Relaxed crystal structures

La2Si2O7 (P-1), relaxed in r2SCAN:
{"group": "P-1", "cell": {"a": 6.82, "b": 6.875, "c": 12.517, "alpha": 82.84, "beta": 88.3, "gamma": 88.88}, "sites": [["La", "2i", 0.0809, 0.3337, 0.1558], ["La", "2i", 0.2377, 0.7152, 0.3517], ["La", "2i", 0.3226, 0.2631, 0.8615], ["La", "2i", 0.3692, 0.8671, 0.6394], ["Si", "2i", 0.1625, 0.8141, 0.0885], ["Si", "2i", 0.1634, 0.1942, 0.4118], ["Si", "2i", 0.2268, 0.3956, 0.6068], ["Si", "2i", 0.4302, 0.7844, 0.8962], ["O", "2i", 0.0037, 0.3266, 0.9517], ["O", "2i", 0.0182, 0.8663, 0.6546], ["O", "2i", 0.0608, 0.9817, 0.1499], ["O", "2i", 0.0766, 0.4155, 0.7086], ["O", "2i", 0.0926, 0.2832, 0.5242], ["O", "2i", 0.2937, 0.6384, 0.8385], ["O", "2i", 0.2974, 0.3521, 0.3363], ["O", "2i", 0.2995, 0.9035, 0.9827], ["O", "2i", 0.3035, 0.5971, 0.5423], ["O", "2i", 0.3085, 0.67, 0.1655], ["O", "2i", 0.3072, 0.0053, 0.447], ["O", "2i", 0.3804, 0.3151, 0.045], ["O", "2i", 0.4026, 0.2505, 0.6531], ["O", "2i", 0.4886, 0.9621, 0.8039]]}

LaSiO3 (P21/c), relaxed in r2SCAN:
{"group": "P2_1/n", "cell": {"a": 10.337, "b": 5.634, "c": 6.208, "beta": 101.55}, "sites": [["La", "4e", 0.1842, 0.4435, 0.975], ["Si", "4e", 0.085, 0.4246, 0.4209], ["O", "4e", 0.1889, 0.6227, 0.3567], ["O", "4e", 1.0171, 0.3167, 0.1799], ["O", "4e", 0.17, 0.2448, 0.6041]]}

La4Si4O13 (P-1), relaxed in r2SCAN:
{"group": "P-1", "cell": {"a": 6.834, "b": 6.986, "c": 12.311, "alpha": 85.08, "beta": 87.94, "gamma": 88.03}, "sites": [["La", "2i", 0.0965, 0.328, 0.1525], ["La", "2i", 0.2397, 0.6956, 0.3588], ["La", "2i", 0.3236, 0.3013, 0.8589], ["La", "2i", 0.3644, 0.8782, 0.649], ["Si", "2i", 0.1784, 0.8053, 0.0765], ["Si", "2i", 0.1682, 0.1823, 0.4082], ["Si", "2i", 0.2263, 0.3998, 0.6066], ["Si", "2i", 0.3851, 0.7937, 0.9156], ["O", "2i", 0.0042, 0.332, 0.9495], ["O", "2i", 0.0156, 0.8783, 0.657], ["O", "2i", 0.0964, 0.9979, 0.1274], ["O", "2i", 0.0675, 0.4213, 0.7063], ["O", "2i", 0.0979, 0.2909, 0.5184], ["O", "2i", 0.2782, 0.6527, 0.8354], ["O", "2i", 0.3044, 0.329, 0.3305], ["O", "2i", 0.307, 0.5978, 0.549], ["O", "2i", 0.3075, 0.6686, 0.1681], ["O", "2i", 0.3087, 0.9968, 0.4459], ["O", "2i", 0.4034, 0.299, 0.0456], ["O", "2i", 0.4012, 0.256, 0.6533], ["O", "2i", 0.422, 0.9826, 0.8301]]}

La4Si4O13 (P-1), relaxed in r2SCAN:
{"group": "P-1", "cell": {"a": 6.874, "b": 6.832, "c": 12.327, "alpha": 82.91, "beta": 90.37, "gamma": 90.39}, "sites": [["La", "2i", 0.0959, 0.3302, 0.1574], ["La", "2i", 0.2538, 0.7402, 0.3403], ["La", "2i", 0.3113, 0.2681, 0.8525], ["La", "2i", 0.3636, 0.852, 0.6345], ["Si", "2i", 0.1691, 0.8134, 0.0848], ["Si", "2i", 0.1729, 0.2133, 0.42], ["Si", "2i", 0.2142, 0.3738, 0.5828], ["Si", "2i", 0.4251, 0.7883, 0.8936], ["O", "2i", 0.0082, 0.3258, 0.9503], ["O", "2i", 0.016, 0.853, 0.6471], ["O", "2i", 0.086, 0.9754, 0.156], ["O", "2i", 0.0645, 0.3884, 0.6854], ["O", "2i", 0.2863, 0.6376, 0.8341], ["O", "2i", 0.3037, 0.3582, 0.3307], ["O", "2i", 0.2877, 0.9083, 0.9746], ["O", "2i", 0.2794, 0.5935, 0.5289], ["O", "2i", 0.3192, 0.6641, 0.1569], ["O", "2i", 0.3117, 0.0154, 0.4476], ["O", "2i", 0.3867, 0.3056, 0.0431], ["O", "2i", 0.3943, 0.2486, 0.6447], ["O", "2i", 0.483, 0.9676, 0.8006]]}

La4Si4O13 (P-1), relaxed in LDA:
{"group": "P-1", "cell": {"a": 6.744, "b": 6.695, "c": 12.142, "alpha": 82.46, "beta": 89.47, "gamma": 90.28}, "sites": [["La", "2i", 0.0932, 0.3358, 0.1597], ["La", "2i", 0.2512, 0.7505, 0.3375], ["La", "2i", 0.3113, 0.2679, 0.8521], ["La", "2i", 0.3659, 0.8508, 0.6352], ["Si", "2i", 0.1677, 0.8162, 0.0833], ["Si", "2i", 0.1704, 0.2164, 0.4214], ["Si", "2i", 0.2116, 0.3771, 0.5846], ["Si", "2i", 0.4326, 0.7893, 0.8926], ["O", "2i", 0.0084, 0.327, 0.9531], ["O", "2i", 0.0146, 0.8578, 0.6482], ["O", "2i", 0.0767, 0.976, 0.1566], ["O", "2i", 0.0634, 0.3972, 0.6914], ["O", "2i", 0.2888, 0.6409, 0.832], ["O", "2i", 0.3056, 0.3657, 0.3314], ["O", "2i", 0.2921, 0.9169, 0.9724], ["O", "2i", 0.2779, 0.5992, 0.5264], ["O", "2i", 0.3197, 0.6635, 0.1558], ["O", "2i", 0.3139, 0.017, 0.4497], ["O", "2i", 0.382, 0.3112, 0.0415], ["O", "2i", 0.3932, 0.2463, 0.6459], ["O", "2i", 0.5004, 0.9703, 0.7978]]}

La3YSi4O13 (P-1), relaxed in r2SCAN:
{"group": "P-1", "cell": {"a": 6.827, "b": 6.799, "c": 12.277, "alpha": 84.55, "beta": 91.66, "gamma": 91.88}, "sites": [["La", "2i", 0.0885, 0.3335, 0.1544], ["Y", "2i", 0.2827, 0.6892, 0.3543], ["La", "2i", 0.3012, 0.25, 0.8541], ["La", "2i", 0.3673, 0.8502, 0.6348], ["Si", "2i", 0.171, 0.8137, 0.0923], ["Si", "2i", 0.1698, 0.1914, 0.4165], ["Si", "2i", 0.2007, 0.3525, 0.5809], ["Si", "2i", 0.4254, 0.7747, 0.8967], ["O", "2i", 0.0043, 0.3359, 0.9455], ["O", "2i", 0.0281, 0.8446, 0.6548], ["O", "2i", 0.0687, 0.9891, 0.1446], ["O", "2i", 0.0383, 0.3612, 0.6755], ["O", "2i", 0.2864, 0.6193, 0.8337], ["O", "2i", 0.3097, 0.3467, 0.3365], ["O", "2i", 0.2979, 0.8906, 0.9832], ["O", "2i", 0.2731, 0.5741, 0.5311], ["O", "2i", 0.315, 0.6748, 0.1732], ["O", "2i", 0.2982, -0.0135, 0.436], ["O", "2i", 0.381, 0.3133, 0.0428], ["O", "2i", 0.3875, 0.243, 0.6467], ["O", "2i", 0.4733, 0.9568, 0.8057]]}

La3YSi4O13 (P-1), relaxed in r2SCAN:
{"group": "P-1", "cell": {"a": 6.736, "b": 6.903, "c": 12.361, "alpha": 96.36, "beta": 88.25, "gamma": 88.57}, "sites": [["La", "2i", 0.9397, 0.3404, 0.1274], ["La", "2i", 0.872, 0.0976, 0.3701], ["Y", "2i", 0.3558, 0.7777, 0.3615], ["La", "2i", 0.6392, 0.8305, 0.0971], ["Si", "2i", 0.1394, 0.8484, 0.1162], ["Si", "2i", 0.4747, 0.3385, 0.1937], ["Si", "2i", 0.3508, 0.2918, 0.4262], ["Si", "2i", 0.1612, 0.3614, 0.5946], ["O", "2i", 0.6211, 0.4978, 0.1486], ["O", "2i", 0.6107, 0.1494, 0.2163], ["O", "2i", 0.3016, 0.2935, 0.1079], ["O", "2i", 0.3759, 0.4285, 0.3204], ["O", "2i", 0.574, 0.2407, 0.4648], ["O", "2i", 0.2454, 0.0895, 0.3839], ["O", "2i", 0.3062, 0.2178, 0.6612], ["O", "2i", 0.9629, 0.228, 0.5706], ["O", "2i", 0.0968, 0.5656, 0.6661], ["O", "2i", 0.3128, 0.7743, 0.1897], ["O", "2i", 0.9839, 0.6772, 0.0747], ["O", "2i", 0.2549, 0.9013, 0.0061], ["O", "2i", -0.0072, 0.0134, 0.1825]]}

La3YSi4O13 (P-1), relaxed in r2SCAN:
{"group": "P-1", "cell": {"a": 6.773, "b": 6.786, "c": 12.131, "alpha": 83.16, "beta": 89.61, "gamma": 91.44}, "sites": [["La", "2i", 0.0906, 0.3345, 0.1617], ["La", "2i", 0.2552, 0.7479, 0.3417], ["La", "2i", 0.3094, 0.2661, 0.8527], ["Y", "2i", 0.3622, 0.8639, 0.6298], ["Si", "2i", 0.1705, 0.8161, 0.0824], ["Si", "2i", 0.1716, 0.2154, 0.4228], ["Si", "2i", 0.2162, 0.3838, 0.5849], ["Si", "2i", 0.4297, 0.7888, 0.8854], ["O", "2i", 0.0077, 0.3276, 0.9528], ["O", "2i", 0.0242, 0.8647, 0.6383], ["O", "2i", 0.0819, 0.9756, 0.1554], ["O", "2i", 0.0604, 0.3966, 0.6885], ["O", "2i", 0.2877, 0.6382, 0.8246], ["O", "2i", 0.3026, 0.3592, 0.3295], ["O", "2i", 0.2918, 0.9106, 0.969], ["O", "2i", 0.2954, 0.606, 0.5366], ["O", "2i", 0.3213, 0.6703, 0.1556], ["O", "2i", 0.32, 0.024, 0.4523], ["O", "2i", 0.3859, 0.3045, 0.0477], ["O", "2i", 0.3878, 0.2438, 0.6447], ["O", "2i", 0.4893, 0.9655, 0.7882]]}

La3AcSi4O13 (P-1), relaxed in r2SCAN:
{"group": "P-1", "cell": {"a": 6.952, "b": 6.859, "c": 12.456, "alpha": 82.64, "beta": 91.17, "gamma": 90.21}, "sites": [["La", "2i", 0.1005, 0.3257, 0.1536], ["La", "2i", 0.2537, 0.7353, 0.3381], ["La", "2i", 0.3115, 0.2709, 0.8517], ["Ac", "2i", 0.3612, 0.8478, 0.6355], ["Si", "2i", 0.1691, 0.8106, 0.0852], ["Si", "2i", 0.1747, 0.2122, 0.4164], ["Si", "2i", 0.213, 0.3678, 0.5797], ["Si", "2i", 0.4214, 0.7898, 0.8972], ["O", "2i", 0.0098, 0.3257, 0.9486], ["O", "2i", 0.0103, 0.8458, 0.6545], ["O", "2i", 0.0928, 0.9736, 0.1557], ["O", "2i", 0.0676, 0.3787, 0.6818], ["O", "2i", 0.2862, 0.6374, 0.8379], ["O", "2i", 0.3038, 0.3594, 0.3298], ["O", "2i", 0.2823, 0.9057, 0.976], ["O", "2i", 0.2674, 0.5879, 0.5241], ["O", "2i", 0.3187, 0.6595, 0.1562], ["O", "2i", 0.3084, 0.0118, 0.443], ["O", "2i", 0.3889, 0.3024, 0.0407], ["O", "2i", 0.3978, 0.2523, 0.6424], ["O", "2i", 0.4759, 0.9716, 0.8065]]}

La4Si4O13 (P-1), relaxed in r2SCAN:
{"group": "P-1", "cell": {"a": 5.46, "b": 8.659, "c": 14.207, "alpha": 91.61, "beta": 113.31, "gamma": 90.52}, "sites": [["La", "2i", 0.5178, 0.8243, 0.7666], ["La", "2i", 0.4901, 0.6692, 0.2563], ["La", "2i", 0.8355, 0.6146, 0.5894], ["La", "2i", 0.818, 0.8734, 0.0823], ["Si", "2i", 0.7832, 0.2508, 0.0453], ["Si", "2i", 0.9299, 0.4565, 0.1675], ["Si", "2i", 0.7671, 0.26, 0.5301], ["Si", "2i", 0.9526, 0.0241, 0.6837], ["O", "2i", 0.053, 0.1497, 0.0657], ["O", "2i", 0.5941, 0.1357, 0.0829], ["O", "2i", 0.6032, 0.2652, 0.9236], ["O", "2i", 0.7515, 0.4486, 0.2376], ["O", "2i", 0.2342, 0.4071, 0.2429], ["O", "2i", 0.9784, 0.6334, 0.1429], ["O", "2i", 0.8089, 0.0836, 0.5674], ["O", "2i", 0.0498, 0.3551, 0.5639], ["O", "2i", 0.5913, 0.3582, 0.5814], ["O", "2i", 0.5976, 0.2651, 0.4082], ["O", "2i", 0.7706, 0.06, 0.7492], ["O", "2i", 0.2428, 0.106, 0.7469], ["O", "2i", 0.0101, 0.8424, 0.6803]]}

LaSiO3 (P21/c), relaxed in r2SCAN:
{"group": "P2_1/c", "cell": {"a": 5.481, "b": 8.553, "c": 14.091, "beta": 114.16}, "sites": [["La", "4e", 0.496, 0.8437, 0.7561], ["La", "4e", 0.8213, 0.6298, 0.5824], ["Si", "4e", 0.7882, 0.247, 0.0478], ["Si", "4e", 0.9387, 0.4438, 0.1726], ["O", "4e", 0.0575, 0.1422, 0.0686], ["O", "4e", 0.599, 0.1318, 0.0856], ["O", "4e", 0.6071, 0.2703, 0.9245], ["O", "4e", 0.7631, 0.4283, 0.2435], ["O", "4e", 0.2442, 0.3872, 0.249], ["O", "4e", 0.9824, 0.6247, 0.1491]]}

La4Si4O13 (P21), relaxed in r2SCAN:
{"group": "P2_1", "cell": {"a": 5.444, "b": 8.68, "c": 14.165, "beta": 113.5}, "sites": [["La", "2a", 0.5093, 0.828, 0.5143], ["La", "2a", 0.5017, 0.6738, 0.0103], ["La", "2a", 0.8203, 0.6287, 0.3328], ["La", "2a", 0.8374, 0.8906, 0.8408], ["Si", "2a", 0.7831, 0.2605, 0.7938], ["Si", "2a", 0.9284, 0.461, 0.9156], ["Si", "2a", 0.7723, 0.2726, 0.28], ["Si", "2a", 0.9469, 0.026, 0.4325], ["O", "2a", 0.0562, 0.1567, 0.8171], ["O", "2a", 0.5988, 0.1473, 0.8352], ["O", "2a", 0.6041, 0.2725, 0.6708], ["O", "2a", 0.7538, 0.4452, 0.9877], ["O", "2a", 0.2322, 0.4054, 0.9907], ["O", "2a", 0.9663, 0.6412, 0.8944], ["O", "2a", 0.8072, 0.0937, 0.3158], ["O", "2a", 0.057, 0.3631, 0.3169], ["O", "2a", 0.5883, 0.3686, 0.328], ["O", "2a", 0.6128, 0.2859, 0.1573], ["O", "2a", 0.7614, 0.0583, 0.4963], ["O", "2a", 0.2423, 0.0991, 0.4964], ["O", "2a", 0.0047, 0.8451, 0.4275]]}

La4Si4O13 (Pc), relaxed in r2SCAN:
{"group": "Pc", "cell": {"a": 5.449, "b": 8.66, "c": 14.153, "beta": 113.63}, "sites": [["La", "2a", 0.505, 0.5778, 0.762], ["La", "2a", 0.4947, 0.9239, 0.2375], ["La", "2a", 0.8374, 0.366, 0.5883], ["La", "2a", 0.1809, 0.1283, 0.4149], ["Si", "2a", 0.7858, 0.0066, 0.0446], ["Si", "2a", 0.9361, 0.207, 0.1695], ["Si", "2a", 0.2297, 0.4829, 0.4709], ["Si", "2a", 0.0632, 0.7274, 0.3231], ["O", "2a", 0.0566, 0.9022, 0.0655], ["O", "2a", 0.5968, 0.8911, 0.0823], ["O", "2a", 0.607, 0.0228, 0.9212], ["O", "2a", 0.7565, 0.1962, 0.2394], ["O", "2a", 0.2447, 0.1563, 0.2468], ["O", "2a", 0.9728, 0.3857, 0.1432], ["O", "2a", 0.2056, 0.6649, 0.4411], ["O", "2a", 0.9431, 0.3934, 0.4315], ["O", "2a", 0.4081, 0.3897, 0.419], ["O", "2a", 0.3903, 0.4625, 0.593], ["O", "2a", 0.2447, 0.6911, 0.258], ["O", "2a", 0.7751, 0.6473, 0.261], ["O", "2a", 0.9995, 0.9087, 0.3224]]}
